Relaxed structures from a DFT study of these cases:
- tetrakis(dimethylamido)hafnium adsorbed on a full inhibitor layer of benzenethiol (bound by PhSH + OH* → C6H5S* + H2O; 4.2 per nm²) on amorphous HfO2 with 6.7 OH per nm²
- the reaction [C6H5S]* + Hf(NMe2)4 → NMe2* + [C6H5S]Hf(NMe2)3 (Hf(NMe2)4 = tetrakis(dimethylamido)hafnium) at a full inhibitor layer of benzenethiol (bound by PhSH + OH* → C6H5S* + H2O; 4.2 per nm²) on amorphous HfO2 with 6.7 OH per nm²
- the reaction Hf(NMe2)4 → HfC8H24N4(H)* (in which the surface's O-H bond parts, with what it took from the surface in brackets; Hf(NMe2)4 = tetrakis(dimethylamido)hafnium) at a full inhibitor layer of benzenethiol (bound by PhSH + OH* → C6H5S* + H2O; 4.2 per nm²) on amorphous HfO2 with 6.7 OH per nm²
- the reaction O-H* + Hf(NMe2)4 → O-Hf(NMe2)3* + HNMe2 (Hf(NMe2)4 = tetrakis(dimethylamido)hafnium) at a full inhibitor layer of benzenethiol (bound by PhSH + OH* → C6H5S* + H2O; 4.2 per nm²) on amorphous HfO2 with 6.7 OH per nm²
- tetrakis(dimethylamido)hafnium adsorbed on a full inhibitor layer of benzenethiol (bound by PhSH + OH* → C6H5S* + H2O; 4.2 per nm²), less one molecule per cell, on amorphous HfO2 with 6.7 OH per nm²
- the reaction Hf(NMe2)4 → HfC8H24N4(H)* (in which the surface's O-H bond parts, with what it took from the surface in brackets; Hf(NMe2)4 = tetrakis(dimethylamido)hafnium) at a full inhibitor layer of benzenethiol (bound by PhSH + OH* → C6H5S* + H2O; 4.2 per nm²), less one molecule per cell, on amorphous HfO2 with 6.7 OH per nm²
- the reaction [C6H5S]* + Hf(NMe2)4 → NMe2* + [C6H5S]Hf(NMe2)3 (Hf(NMe2)4 = tetrakis(dimethylamido)hafnium) at a full inhibitor layer of benzenethiol (bound by PhSH + OH* → C6H5S* + H2O; 4.2 per nm²), less one molecule per cell, on amorphous HfO2 with 6.7 OH per nm²
- the reaction O-H* + Hf(NMe2)4 → O-Hf(NMe2)3* + HNMe2 (Hf(NMe2)4 = tetrakis(dimethylamido)hafnium) at a full inhibitor layer of benzenethiol (bound by PhSH + OH* → C6H5S* + H2O; 4.2 per nm²), less one molecule per cell, on amorphous HfO2 with 6.7 OH per nm²

They can include metastable forms and reference structures, such as a clean host or a free molecule. Learned potentials proposed many of the starting structures, and made any amorphous part.

A slab (C38H58Hf29N4O58S5), relaxed in r2SCAN+rVV10 with the first 49 atoms held:
192
Lattice="11.0452 0 0 -0.3012 10.8186 0 0 0 35" pbc="T T F"
H 3.936 6.808 6
O 4.147 7.473 6.655
H 0.503 1.544 7.021
H 2.618 3.776 7.005
O 1.034 0.885 7.479
O 1.971 3.436 7.627
H 6.892 8.544 7.691
O 1.544 9.102 7.87
O 9.528 8.735 8.066
Hf 3.057 7.979 8.209
H 4.377 10.627 8.22
O 2.018 6.307 8.3
O 4.565 9.685 8.312
O 6.901 8.257 8.61
Hf -0.088 9.996 8.559
O 10.165 4.413 8.75
Hf 2.333 1.742 8.914
O 4.261 1.958 8.916
Hf 1.026 4.792 8.981
H 6.879 6.044 8.958
O 9.872 0.572 9.287
O 6.962 5.309 9.578
O 7.571 2.533 9.751
Hf 8.725 8.243 9.782
O 1.72 0.124 9.932
Hf 5.617 9.168 10.042
O 1.548 3.061 10.13
Hf 8.717 4.309 10.109
O 3.958 7.954 10.117
Hf 5.618 2.347 10.356
O 9.403 6.454 10.389
O 10.53 9.066 10.431
O 5.564 0.263 10.567
Hf 8.797 1.012 10.78
O 7.66 9.826 10.836
O 0.983 5.385 10.872
O 5.046 4.194 10.951
O 6.887 7.56 10.973
O 9.74 2.813 11.216
Hf 6.206 5.764 11.69
O 1.466 8.172 11.661
Hf 0.733 10.249 11.7
Hf -0.152 6.857 11.828
Hf 0.517 3.438 11.92
O 7.726 4.499 11.956
O 4.279 2.079 12.061
O 6.846 1.814 12.203
Hf 3.387 7.977 12.179
O 5.192 9.052 12.168
O 9.994 0.197 12.246
O 1.026 1.513 12.355
O 4.172 6.143 12.358
O 10.285 5.045 12.602
O 2.811 10.202 12.586
Hf 5.133 0.3 12.681
Hf 7.373 8.688 12.746
Hf 4.003 3.949 12.753
O 9.404 8.123 12.798
O 2.042 4.141 13.196
O 6.82 6.86 13.425
O 5.769 4.358 13.544
O 6.67 10.437 13.515
Hf 7.428 3.167 13.583
O 0.444 9.93 13.721
O 0.393 6.862 13.931
Hf 10.796 1.093 13.989
O -0.034 3.167 14.221
O 8.859 1.792 14.26
O 2.938 8.104 14.253
O 3.834 2.874 14.592
Hf 10.254 5.145 14.595
O 4.43 0.154 14.652
Hf 10.13 8.624 14.746
O 8.278 4.738 14.817
H 5.522 5.255 14.776
Hf 2.22 10.109 14.77
O 7.886 8.715 14.913
O 6.49 1.877 14.982
Hf 7.893 0.217 15.131
O 1.574 1.251 15.081
Hf 1.899 3.391 15.132
Hf 7.515 6.658 15.341
O 9.591 10.547 15.334
Hf 1.847 6.878 15.441
O 3.159 5.275 15.513
O 5.674 5.754 15.636
O 9.532 6.845 15.63
Hf 4.721 1.744 15.95
O 0.737 5.007 15.885
O 0.88 8.668 15.854
H 8.883 2.04 16.831
O 3.093 3.111 16.97
O 5.609 3.32 17.075
H 6.572 3.409 17.124
Hf 4.383 5.023 17.101
S 3.093 10.699 17.237
H 0.176 10.501 17.422
S 6.522 10.762 17.403
S 3.184 7.204 17.604
C 8.42 2.207 17.801
H 2.805 2.79 17.842
S 6.816 6.413 17.799
H 9.603 3.957 18.143
H 9.025 8.273 18.123
C 0.845 0.248 18.27
C 7.45 1.332 18.309
C 2.212 0.507 18.393
C 8.841 3.3 18.548
H 1.46 4.774 18.535
C 8.7 7.94 19.103
H 9.957 0.489 19.156
C 7.633 7.045 19.218
C 3.096 8.022 19.165
C 11.016 0.701 19.25
H 0.954 7.956 19.293
H 5.23 8.242 19.266
C 2.686 1.225 19.497
H 3.749 1.411 19.606
C 6.917 1.574 19.576
S 4.22 4.528 19.611
C 1.469 4.982 19.6
H 10.411 5.363 19.657
C 8.309 3.53 19.811
C 1.871 8.264 19.777
C 4.288 8.412 19.77
H 6.161 0.902 19.97
H 10.167 9.09 20.147
C 0.277 5.294 20.238
C 9.344 8.394 20.245
C 0.438 1.423 20.344
C 7.342 2.67 20.315
C 2.67 4.961 20.318
H 8.636 4.376 20.4
C 1.796 1.688 20.461
C 7.196 6.645 20.484
H 6.349 5.971 20.562
C 1.848 8.881 21.021
C 4.249 9.029 21.013
H 10.79 1.794 21.089
H 2.172 2.263 21.299
H 6.921 2.849 21.299
C 8.933 7.969 21.503
H 0.897 9.063 21.508
H 5.179 9.324 21.488
C 0.246 5.541 21.605
C 7.85 7.107 21.618
C 3.03 9.262 21.643
C 2.635 5.247 21.689
H 7.481 10.522 21.847
H 4.752 2.576 21.893
H 10.352 5.761 22.095
H 3.562 5.254 22.246
H 8.494 1.262 22.271
C 1.434 5.515 22.327
H 9.454 8.31 22.389
H 5.81 4.714 22.478
C 8.39 0.218 22.606
H 7.511 6.784 22.597
H 3.001 9.744 22.614
H 9.097 10.596 22.573
H 5.011 1.168 22.949
C 4.872 2.253 22.94
H 10.95 3.289 23.277
H 1.429 5.719 23.393
H 3.921 2.477 23.45
C 5.865 4.355 23.518
N 5.991 2.914 23.583
H 10.525 1.623 23.711
H 6.624 9.067 23.732
N 7.8 0.16 23.929
H 4.96 4.711 24.035
H 6.726 4.842 23.988
C 10.575 2.647 24.088
H 9.603 5.176 24.412
C 7.286 9.635 24.403
H 8.229 9.07 24.474
Hf 7.522 2.038 24.615
N 9.282 3.081 24.574
H 0.286 2.667 24.889
C 9.347 4.404 25.156
H 6.831 9.655 25.395
H 8.388 4.683 25.605
H 10.103 4.459 25.954
H 4.843 2.176 26.222
N 6.897 1.917 26.545
C 5.541 2.003 27.042
H 8.872 1.683 27.227
H 5.239 1.08 27.558
C 7.852 1.721 27.619
H 5.426 2.826 27.763
H 7.665 0.783 28.161
H 7.809 2.537 28.356

A slab (C38H58Hf29N4O58S5), relaxed in r2SCAN+rVV10 with the first 49 atoms held:
192
Lattice="11.0452 0 0 -0.3012 10.8186 0 0 0 35" pbc="T T F"
H 3.936 6.808 6
O 4.147 7.473 6.655
H 0.503 1.544 7.021
H 2.618 3.776 7.005
O 1.034 0.885 7.479
O 1.971 3.436 7.627
H 6.892 8.544 7.691
O 1.544 9.102 7.87
O 9.528 8.735 8.066
Hf 3.057 7.979 8.209
H 4.377 10.627 8.22
O 2.018 6.307 8.3
O 4.565 9.685 8.312
O 6.901 8.257 8.61
Hf -0.088 9.996 8.559
O 10.165 4.413 8.75
Hf 2.333 1.742 8.914
O 4.261 1.958 8.916
Hf 1.026 4.792 8.981
H 6.879 6.044 8.958
O 9.872 0.572 9.287
O 6.962 5.309 9.578
O 7.571 2.533 9.751
Hf 8.725 8.243 9.782
O 1.72 0.124 9.932
Hf 5.617 9.168 10.042
O 1.548 3.061 10.13
Hf 8.717 4.309 10.109
O 3.958 7.954 10.117
Hf 5.618 2.347 10.356
O 9.403 6.454 10.389
O 10.53 9.066 10.431
O 5.564 0.263 10.567
Hf 8.797 1.012 10.78
O 7.66 9.826 10.836
O 0.983 5.385 10.872
O 5.046 4.194 10.951
O 6.887 7.56 10.973
O 9.74 2.813 11.216
Hf 6.206 5.764 11.69
O 1.466 8.172 11.661
Hf 0.733 10.249 11.7
Hf -0.152 6.857 11.828
Hf 0.517 3.438 11.92
O 7.726 4.499 11.956
O 4.279 2.079 12.061
O 6.846 1.814 12.203
Hf 3.387 7.977 12.179
O 5.192 9.052 12.168
O 9.992 0.199 12.249
O 1.024 1.512 12.355
O 4.172 6.142 12.356
O 10.284 5.044 12.599
O 2.81 10.204 12.585
Hf 5.135 0.3 12.681
Hf 4.005 3.949 12.755
O 9.401 8.122 12.8
Hf 7.37 8.684 12.752
O 2.043 4.139 13.192
O 6.809 6.86 13.436
O 5.772 4.355 13.548
O 6.673 10.437 13.519
Hf 7.432 3.165 13.582
O 0.442 9.93 13.721
O 0.391 6.863 13.925
Hf 10.795 1.092 13.99
O -0.034 3.167 14.216
O 2.937 8.105 14.246
O 8.859 1.791 14.272
O 4.435 0.149 14.648
O 3.837 2.876 14.597
Hf 10.258 5.146 14.59
Hf 10.129 8.622 14.747
O 8.284 4.734 14.813
H 5.558 5.192 14.805
Hf 2.221 10.107 14.764
O 7.886 8.712 14.921
O 6.49 1.881 14.984
Hf 7.896 0.211 15.138
O 1.575 1.251 15.075
Hf 1.898 3.387 15.128
O 9.592 10.546 15.339
Hf 7.515 6.646 15.352
Hf 1.85 6.875 15.434
O 3.166 5.277 15.497
O 9.532 6.841 15.626
O 5.708 5.685 15.674
O 0.742 5.01 15.879
O 0.879 8.664 15.854
Hf 4.727 1.74 15.951
H 8.576 2.304 16.792
O 3.067 3.124 16.968
O 5.568 3.282 17.147
Hf 4.357 5.005 17.104
S 3.108 10.695 17.219
H 6.526 3.361 17.273
H 0.179 10.741 17.389
S 6.511 10.772 17.406
S 3.251 7.253 17.54
C 8.295 2.292 17.844
H 2.787 2.794 17.84
S 6.916 6.35 17.832
H 9.073 8.293 17.949
C 0.895 0.445 18.243
H 9.352 4.111 18.22
C 2.278 0.569 18.382
C 7.499 1.269 18.376
H 1.417 4.822 18.452
C 8.742 3.329 18.655
C 8.722 8.101 18.957
H 10.035 0.873 19.118
C 3.075 8.034 19.109
H 0.927 8.121 19.077
C 0.062 0.978 19.219
C 7.696 7.178 19.172
H 5.202 8.1 19.368
C 2.813 1.23 19.493
C 1.396 5.084 19.505
H 10.349 5.537 19.465
H 3.889 1.314 19.605
S 4.14 4.599 19.617
C 1.827 8.352 19.633
C 7.186 1.293 19.738
C 4.241 8.329 19.808
H 10.081 9.486 19.849
C 8.414 3.357 20.006
C 9.287 8.773 20.03
C 0.193 5.467 20.081
H 6.58 0.497 20.155
C 0.589 1.642 20.321
C 2.572 5.067 20.265
C 1.965 1.768 20.454
C 7.642 2.332 20.541
C 7.25 6.935 20.476
H 8.76 4.166 20.636
H 6.445 6.227 20.635
C 1.755 8.951 20.884
H 10.971 2.073 21.059
C 4.154 8.923 21.058
H 2.387 2.301 21.298
C 8.832 8.549 21.324
H 0.785 9.192 21.302
C 0.122 5.792 21.43
C 7.814 7.627 21.541
H 7.381 2.346 21.595
C 2.494 5.404 21.622
H 5.065 9.134 21.603
C 2.911 9.233 21.601
H 5.858 4.45 21.95
H 10.223 6.096 21.865
H 3.401 5.406 22.214
C 1.28 5.749 22.198
H 9.27 9.09 22.156
H 7.447 7.447 22.546
H 2.845 9.701 22.577
H 6.887 10.218 22.555
H 6.013 0.708 22.762
H 4.305 2.795 22.909
H 7.285 4.932 22.887
H 10.813 3.243 22.964
C 6.23 4.656 22.963
H 5.676 5.531 23.341
H 1.245 6.007 23.251
C 6.28 10.759 23.296
H 10.237 1.627 23.429
H 5.556 10.039 23.712
C 10.474 2.624 23.808
N 6.074 3.507 23.827
C 4.7 3.055 23.903
H 9.832 5.237 24.138
N 7.399 0.529 24.332
H 4.033 3.82 24.33
H 4.618 2.159 24.533
H 0.281 2.535 24.5
N 9.318 3.203 24.454
H 8.472 9.742 24.474
Hf 7.469 2.49 24.882
C 9.581 4.54 24.951
C 7.79 10.336 25.102
H 8.702 4.943 25.47
H 7.091 9.632 25.581
H 10.416 4.555 25.668
H 8.393 10.791 25.895
H 5.174 3.315 26.85
N 7.181 2.7 26.899
H 9.175 2.179 27.313
C 5.967 3.103 27.572
C 8.248 2.431 27.839
H 6.117 4.014 28.173
H 5.598 2.324 28.256
H 8.006 1.592 28.511
H 8.461 3.304 28.475

A slab (C38H58Hf29N4O58S5), relaxed in r2SCAN+rVV10 with the first 49 atoms held:
192
Lattice="11.0452 0 0 -0.3012 10.8186 0 0 0 35" pbc="T T F"
H 3.936 6.808 6
O 4.147 7.473 6.655
H 0.503 1.544 7.021
H 2.618 3.776 7.005
O 1.034 0.885 7.479
O 1.971 3.436 7.627
H 6.892 8.544 7.691
O 1.544 9.102 7.87
O 9.528 8.735 8.066
Hf 3.057 7.979 8.209
H 4.377 10.627 8.22
O 2.018 6.307 8.3
O 4.565 9.685 8.312
O 6.901 8.257 8.61
Hf -0.088 9.996 8.559
O 10.165 4.413 8.75
Hf 2.333 1.742 8.914
O 4.261 1.958 8.916
Hf 1.026 4.792 8.981
H 6.879 6.044 8.958
O 9.872 0.572 9.287
O 6.962 5.309 9.578
O 7.571 2.533 9.751
Hf 8.725 8.243 9.782
O 1.72 0.124 9.932
Hf 5.617 9.168 10.042
O 1.548 3.061 10.13
Hf 8.717 4.309 10.109
O 3.958 7.954 10.117
Hf 5.618 2.347 10.356
O 9.403 6.454 10.389
O 10.53 9.066 10.431
O 5.564 0.263 10.567
Hf 8.797 1.012 10.78
O 7.66 9.826 10.836
O 0.983 5.385 10.872
O 5.046 4.194 10.951
O 6.887 7.56 10.973
O 9.74 2.813 11.216
Hf 6.206 5.764 11.69
O 1.466 8.172 11.661
Hf 0.733 10.249 11.7
Hf -0.152 6.857 11.828
Hf 0.517 3.438 11.92
O 7.726 4.499 11.956
O 4.279 2.079 12.061
O 6.846 1.814 12.203
Hf 3.387 7.977 12.179
O 5.192 9.052 12.168
O 9.993 0.199 12.248
O 1.025 1.514 12.357
O 4.173 6.143 12.357
O 10.283 5.044 12.599
O 2.81 10.202 12.584
Hf 5.137 0.301 12.68
Hf 4.003 3.948 12.754
O 9.401 8.123 12.8
Hf 7.373 8.683 12.75
O 2.042 4.143 13.196
O 6.814 6.858 13.434
O 5.769 4.355 13.549
O 6.676 10.437 13.515
Hf 7.429 3.166 13.583
O 0.441 9.93 13.72
O 0.39 6.862 13.927
Hf 10.796 1.093 13.991
O -0.035 3.167 14.219
O 2.939 8.103 14.249
O 8.859 1.792 14.27
O 4.436 0.151 14.644
O 3.834 2.877 14.596
Hf 10.255 5.146 14.591
Hf 10.128 8.621 14.748
O 8.28 4.737 14.816
H 5.545 5.209 14.802
Hf 2.223 10.105 14.76
O 7.884 8.711 14.92
O 6.487 1.88 14.982
Hf 7.895 0.214 15.135
O 1.575 1.251 15.077
Hf 1.897 3.387 15.132
O 9.59 10.544 15.336
Hf 7.512 6.65 15.351
Hf 1.847 6.874 15.437
O 3.166 5.278 15.514
O 9.53 6.843 15.629
O 5.697 5.705 15.667
Hf 4.722 1.741 15.948
O 0.739 5.01 15.879
O 0.878 8.664 15.851
H 8.622 2.265 16.778
O 3.072 3.114 16.97
O 5.574 3.288 17.134
Hf 4.365 5.009 17.115
S 3.115 10.678 17.209
H 6.532 3.367 17.252
H 0.191 10.623 17.375
S 6.509 10.774 17.402
S 3.198 7.22 17.58
C 8.319 2.279 17.823
H 2.79 2.785 17.842
S 6.871 6.351 17.831
H 8.945 8.377 18.118
C 0.885 0.349 18.224
H 9.4 4.089 18.187
C 2.263 0.522 18.366
C 7.494 1.281 18.359
H 1.41 4.818 18.494
C 8.765 3.325 18.622
H 10.007 0.73 19.083
C 3.038 8.033 19.136
C 8.6 8.084 19.104
C 0.031 0.866 19.189
C 7.61 7.106 19.235
H 0.887 8.042 19.158
H 5.169 8.188 19.341
C 2.772 1.213 19.471
H 10.353 5.498 19.55
H 3.844 1.332 19.586
S 4.148 4.565 19.628
C 1.402 5.055 19.553
C 7.146 1.343 19.711
C 1.792 8.317 19.685
C 4.21 8.389 19.799
C 8.404 3.387 19.963
H 6.508 0.57 20.128
H 9.894 9.448 20.121
C 0.204 5.419 20.154
C 9.129 8.69 20.236
C 0.534 1.562 20.284
C 2.587 5.024 20.297
C 1.904 1.735 20.422
C 7.601 2.389 20.504
C 7.163 6.742 20.51
H 8.746 4.206 20.582
H 6.382 5.995 20.603
C 1.728 8.931 20.93
H 10.9 1.984 21.013
C 4.129 9.011 21.036
H 2.304 2.291 21.261
H 0.759 9.141 21.368
C 0.148 5.709 21.512
C 8.675 8.341 21.503
H 7.316 2.427 21.553
C 7.693 7.364 21.633
C 2.89 9.277 21.608
H 5.046 9.278 21.552
C 2.524 5.331 21.662
H 4.853 2.325 21.764
H 10.253 5.994 21.969
H 3.439 5.32 22.242
C 1.317 5.655 22.264
H 5.959 4.447 22.41
H 9.088 8.825 22.381
H 9.889 3.071 22.489
H 7.327 7.08 22.615
H 2.827 9.764 22.576
C 4.809 2.059 22.833
H 4.859 0.969 22.916
H 10.355 0.626 22.954
H 3.818 2.377 23.2
H 6.887 10.384 23.183
H 1.295 5.89 23.323
C 5.843 4.124 23.457
N 5.878 2.681 23.584
C 9.635 3.161 23.555
H 8.885 3.957 23.638
H 4.889 4.537 23.823
H 5.593 9.353 23.82
C 10.105 0.85 24.004
H 6.641 4.587 24.049
N 9.139 1.921 24.114
H 10.542 3.51 24.074
C 6.552 9.831 24.074
H 7.287 9.028 24.242
H 0.003 1.104 24.512
H 9.415 10.755 24.462
Hf 7.241 1.811 24.842
N 6.439 10.707 25.22
H 5.015 9.549 26.268
C 6.003 10.014 26.408
H 5.117 2.817 26.526
N 7.218 2.891 26.56
H 6.703 9.211 26.689
H 9.266 3.212 26.828
C 5.931 3.241 27.125
H 5.781 4.332 27.159
H 5.937 10.709 27.247
C 8.316 3.47 27.299
H 8.241 4.569 27.342
H 5.82 2.862 28.153
H 8.341 3.108 28.338

A slab (C30H34Hf28O58S5), relaxed in r2SCAN+rVV10 with the first 49 atoms held:
155
Lattice="11.0452 0 0 -0.3012 10.8186 0 0 0 30" pbc="T T F"
H 3.936 6.808 6
O 4.147 7.473 6.655
H 0.503 1.544 7.021
H 2.618 3.776 7.005
O 1.034 0.885 7.479
O 1.971 3.436 7.627
H 6.892 8.544 7.691
O 1.544 9.102 7.87
O 9.528 8.735 8.066
Hf 3.057 7.979 8.209
H 4.377 10.627 8.22
O 2.018 6.307 8.3
O 4.565 9.685 8.312
O 6.901 8.257 8.61
Hf -0.088 9.996 8.559
O 10.165 4.413 8.75
Hf 2.333 1.742 8.914
O 4.261 1.958 8.916
Hf 1.026 4.792 8.981
H 6.879 6.044 8.958
O 9.872 0.572 9.287
O 6.962 5.309 9.578
O 7.571 2.533 9.751
Hf 8.725 8.243 9.782
O 1.72 0.124 9.932
Hf 5.617 9.168 10.042
O 1.548 3.061 10.13
Hf 8.717 4.309 10.109
O 3.958 7.954 10.117
Hf 5.618 2.347 10.356
O 9.403 6.454 10.389
O 10.53 9.066 10.431
O 5.564 0.263 10.567
Hf 8.797 1.012 10.78
O 7.66 9.826 10.836
O 0.983 5.385 10.872
O 5.046 4.194 10.951
O 6.887 7.56 10.973
O 9.74 2.813 11.216
Hf 6.206 5.764 11.69
O 1.466 8.172 11.661
Hf 0.733 10.249 11.7
Hf -0.152 6.857 11.828
Hf 0.517 3.438 11.92
O 7.726 4.499 11.956
O 4.279 2.079 12.061
O 6.846 1.814 12.203
Hf 3.387 7.977 12.179
O 5.192 9.052 12.168
O 9.994 0.198 12.247
O 1.025 1.513 12.356
O 4.172 6.142 12.357
O 10.284 5.044 12.6
O 2.81 10.204 12.585
Hf 5.132 0.299 12.681
Hf 4.003 3.949 12.754
O 9.402 8.123 12.801
Hf 7.372 8.684 12.751
O 2.042 4.141 13.194
O 6.813 6.859 13.433
O 5.771 4.355 13.547
O 6.672 10.436 13.515
Hf 7.432 3.165 13.581
O 0.443 9.93 13.721
O 0.393 6.863 13.927
Hf 10.796 1.093 13.99
O -0.033 3.168 14.221
O 2.937 8.105 14.247
O 8.86 1.79 14.264
O 3.835 2.875 14.594
Hf 10.258 5.147 14.592
O 4.433 0.149 14.651
Hf 10.13 8.622 14.75
O 8.283 4.736 14.813
H 5.55 5.204 14.795
Hf 2.219 10.108 14.769
O 7.885 8.712 14.921
O 6.49 1.88 14.98
Hf 7.895 0.211 15.133
O 1.574 1.252 15.078
Hf 1.899 3.389 15.132
Hf 7.514 6.647 15.35
O 9.592 10.546 15.338
Hf 1.853 6.876 15.437
O 3.164 5.275 15.503
O 9.532 6.843 15.628
O 5.699 5.701 15.661
Hf 4.728 1.743 15.95
O 0.741 5.012 15.884
O 0.88 8.665 15.857
H 8.661 2.239 16.746
O 3.077 3.124 16.97
O 5.581 3.294 17.128
Hf 4.366 5.014 17.106
H 6.54 3.382 17.229
S 3.102 10.706 17.222
H 0.165 10.802 17.439
S 6.515 10.776 17.401
S 3.277 7.281 17.532
C 8.348 2.274 17.788
H 2.799 2.795 17.843
S 6.906 6.325 17.826
H 8.978 8.351 17.984
H 9.444 4.08 18.126
C 0.906 0.484 18.293
C 7.51 1.294 18.336
C 2.294 0.583 18.407
H 1.432 4.843 18.458
C 8.796 3.332 18.569
H 0.914 8.139 19.009
C 8.645 8.114 18.989
C 3.06 8.035 19.11
H 10.071 0.936 19.21
C 7.66 7.144 19.187
C 0.102 1.017 19.294
H 5.178 8.085 19.442
C 2.859 1.224 19.515
C 1.415 5.089 19.515
H 10.369 5.546 19.485
H 3.938 1.294 19.603
S 4.16 4.601 19.619
C 1.797 8.352 19.599
C 7.15 1.385 19.682
C 8.422 3.426 19.904
C 4.205 8.315 19.851
H 9.947 9.536 19.909
H 6.507 0.625 20.11
C 0.213 5.467 20.099
C 9.186 8.784 20.077
C 2.592 5.061 20.271
C 0.661 1.655 20.397
C 2.041 1.759 20.501
C 7.603 2.448 20.453
H 8.767 4.254 20.51
C 7.233 6.846 20.486
H 6.459 6.1 20.632
C 1.687 8.93 20.857
C 4.079 8.893 21.106
H 0.02 2.086 21.157
H 0.706 9.168 21.248
H 2.49 2.275 21.341
C 8.748 8.507 21.367
H 7.298 2.518 21.49
C 0.146 5.774 21.452
C 2.518 5.381 21.632
C 7.773 7.536 21.565
C 2.821 9.198 21.614
H 4.973 9.099 21.686
H 10.25 6.074 21.896
H 3.427 5.371 22.222
C 1.307 5.721 22.216
H 9.169 9.042 22.21
H 7.424 7.309 22.566
H 2.725 9.651 22.593
H 1.276 5.971 23.271

A slab (C38H58Hf29N4O58S5), relaxed in r2SCAN+rVV10 with the first 49 atoms held:
192
Lattice="11.0452 0 0 -0.3012 10.8186 0 0 0 35" pbc="T T F"
H 3.936 6.808 6
O 4.147 7.473 6.655
H 0.503 1.544 7.021
H 2.618 3.776 7.005
O 1.034 0.885 7.479
O 1.971 3.436 7.627
H 6.892 8.544 7.691
O 1.544 9.102 7.869
O 9.528 8.735 8.066
Hf 3.057 7.979 8.209
H 4.377 10.627 8.22
O 2.018 6.307 8.3
O 4.565 9.685 8.311
O 6.901 8.257 8.61
Hf -0.088 9.996 8.559
O 10.165 4.413 8.75
Hf 2.333 1.742 8.914
O 4.261 1.958 8.916
Hf 1.026 4.792 8.981
H 6.879 6.044 8.958
O 9.872 0.572 9.287
O 6.962 5.309 9.578
O 7.571 2.533 9.751
Hf 8.725 8.243 9.782
O 1.72 0.124 9.932
Hf 5.617 9.168 10.042
O 1.548 3.061 10.13
Hf 8.717 4.309 10.109
O 3.958 7.954 10.117
Hf 5.618 2.347 10.356
O 9.403 6.454 10.389
O 10.53 9.066 10.431
O 5.564 0.263 10.567
Hf 8.797 1.012 10.78
O 7.66 9.826 10.836
O 0.983 5.385 10.872
O 5.046 4.194 10.951
O 6.887 7.56 10.973
O 9.74 2.813 11.216
Hf 6.206 5.764 11.69
O 1.466 8.172 11.661
Hf 0.733 10.249 11.7
Hf -0.152 6.857 11.828
Hf 0.517 3.438 11.92
O 7.726 4.499 11.956
O 4.279 2.079 12.061
O 6.846 1.814 12.203
Hf 3.387 7.977 12.179
O 5.192 9.052 12.168
O 10.011 0.213 12.238
O 1.045 1.521 12.375
O 4.174 6.136 12.355
O 10.28 5.043 12.582
O 2.808 10.172 12.577
Hf 5.143 0.303 12.666
Hf 4.04 3.952 12.78
O 9.382 8.109 12.772
Hf 7.366 8.72 12.768
O 2.063 4.168 13.212
O 6.726 6.885 13.457
O 6.666 10.476 13.544
Hf 7.454 3.156 13.562
O 5.791 4.353 13.565
O 0.437 9.938 13.719
O 0.352 6.867 13.945
Hf 10.819 1.099 14.015
O -0.021 3.185 14.188
O 8.861 1.756 14.257
O 2.96 8.079 14.27
O 4.397 0.167 14.607
Hf 10.229 5.149 14.569
O 3.83 2.9 14.659
O 8.267 4.718 14.722
Hf 10.114 8.576 14.734
Hf 2.205 10.039 14.754
O 7.894 8.734 14.872
O 6.465 1.948 14.956
Hf 1.927 3.452 15.102
Hf 7.921 0.207 15.182
O 1.59 1.299 15.15
H 5.635 4.644 15.272
Hf 7.373 6.549 15.288
O 9.601 10.512 15.305
Hf 1.901 6.804 15.485
O 9.382 6.802 15.604
O 3.194 5.263 15.696
O 0.74 5.041 15.835
O 0.865 8.649 15.83
Hf 4.779 1.66 15.916
O 5.952 5.088 16.092
S 5.804 7.618 17.036
S 3.383 10.406 17.078
H 6.994 3.442 17.187
C 7.973 3.02 17.363
O 4.098 3.097 17.353
H 8.673 8.119 17.383
S 6.745 0.518 17.484
C 8.139 1.64 17.49
C 9.053 3.87 17.523
H 8.897 4.946 17.514
Hf 4.465 5.297 17.629
C 9.419 1.121 17.716
H 9.551 0.055 17.843
C 10.5 1.981 17.816
C 10.317 3.35 17.769
H 0.03 5.815 17.888
S 2.664 7.218 17.929
H 0.585 10.418 17.867
H 0.446 1.59 17.987
H 0.118 3.991 17.96
H 3.704 2.847 18.22
C 8.141 8.387 18.287
C 6.77 8.181 18.399
C 2.576 10.58 18.631
C 0.154 6.318 18.834
C 1.19 10.579 18.752
C 1.286 7.099 19.045
O 5.414 5.138 19.25
H 9.923 9.025 19.255
C 8.851 8.918 19.35
H 5.905 2.554 19.641
C 6.126 8.464 19.596
H 9.374 5.586 19.695
H 5.067 8.274 19.68
H 4.45 10.602 19.674
C 10.25 6.206 19.841
C 3.372 10.656 19.773
H 8.274 2.289 19.896
H 7.806 4.011 19.867
S 2.943 4.104 19.952
C 0.613 10.762 20.002
H 10.881 0.013 20.091
H 0.609 2.384 20.097
C 1.391 7.852 20.203
H 2.224 8.521 20.318
C 7.715 3.074 20.412
C 8.206 9.244 20.536
N 6.298 2.726 20.565
C 6.845 8.993 20.657
H 3.528 7.036 20.765
H 6.799 0.689 20.882
C 0.605 3.029 20.961
C 10.406 6.902 21.033
C 2.776 10.749 21.022
C 1.7 0.032 21.14
C 1.568 4.029 21.06
C 0.44 7.745 21.2
C 6.218 1.49 21.35
H 8.137 3.203 21.401
H 8.767 9.643 21.373
H 5.185 1.183 21.451
Hf 5.174 4.726 21.466
H 7.622 6.228 21.517
H 4.233 8.492 21.497
H 6.333 9.204 21.588
C 3.89 7.464 21.702
H 9.675 6.827 21.818
H 10.05 1.98 21.924
H 3.327 2.137 21.851
H 3.389 10.743 21.914
C 10.757 2.8 21.999
H 1.244 0.168 22.113
H 8.829 5.047 22.072
H 0.548 8.325 22.109
C 1.555 4.865 22.179
H 6.616 1.686 22.345
H 2.286 5.653 22.266
N 4.913 6.635 22.255
C 7.906 5.573 22.351
H 3.021 7.574 22.374
N 6.843 4.666 22.678
C 3.453 2.445 22.885
N 4.179 3.683 22.957
C 10.791 3.594 23.139
C 0.648 4.65 23.206
H 8.169 6.23 23.201
H 2.448 2.529 23.326
H 5.844 8.217 23.316
H 3.972 1.637 23.433
H 8.062 3.166 23.548
C 5.394 7.223 23.481
C 7.208 3.823 23.784
H 10.12 3.403 23.966
H 6.14 6.589 23.954
H 6.372 3.189 24.075
H 0.663 5.296 24.076
H 4.57 7.379 24.199
C 4.087 4.195 24.31
H 4.738 5.051 24.462
H 3.055 4.497 24.551
H 7.517 4.418 24.662
H 4.366 3.426 25.048
